Relaxed crystal structures

Sn2O3 (R-3), relaxed in r2SCAN:
{"group": "R-3", "cell": {"a": 5.329, "c": 21.643}, "sites": [["Sn", "6c", 0, 0, 0.102], ["Sn", "6c", 0, 0, 0.3332], ["O", "18f", 0.0005, 0.3472, 0.0515]]}

SrSn2O3 (Pcca), relaxed in r2SCAN:
{"group": "Pcca", "cell": {"a": 5.698, "b": 10.018, "c": 9.954}, "sites": [["Sr", "4d", 0.25, 0, 0.1228], ["Sn", "8f", 0.1338, 0.2769, 0.4086], ["O", "4c", 0, 0.1576, 0.25], ["O", "8f", 0.0714, 0.1584, 0.9534]]}

Sr4Sn3O10 (I4/mmm), relaxed in r2SCAN:
{"group": "I4/mmm", "cell": {"a": 4.063, "c": 28.78}, "sites": [["Sr", "4e", 0, 0, 0.2963], ["Sr", "4e", 0, 0, 0.4304], ["Sn", "2a", 0, 0, 0], ["Sn", "4e", 0, 0, 0.1416], ["O", "4c", 0, 0.5, 0], ["O", "4e", 0, 0, 0.0706], ["O", "4e", 0, 0, 0.2126], ["O", "8g", 0, 0.5, 0.14]]}

SnO2 (P-3m1), relaxed in r2SCAN:
{"group": "P-3m1", "cell": {"a": 3.192, "c": 4.749}, "sites": [["Sn", "1a", 0, 0, 0], ["O", "2d", "1/3", "2/3", 0.2084]]}
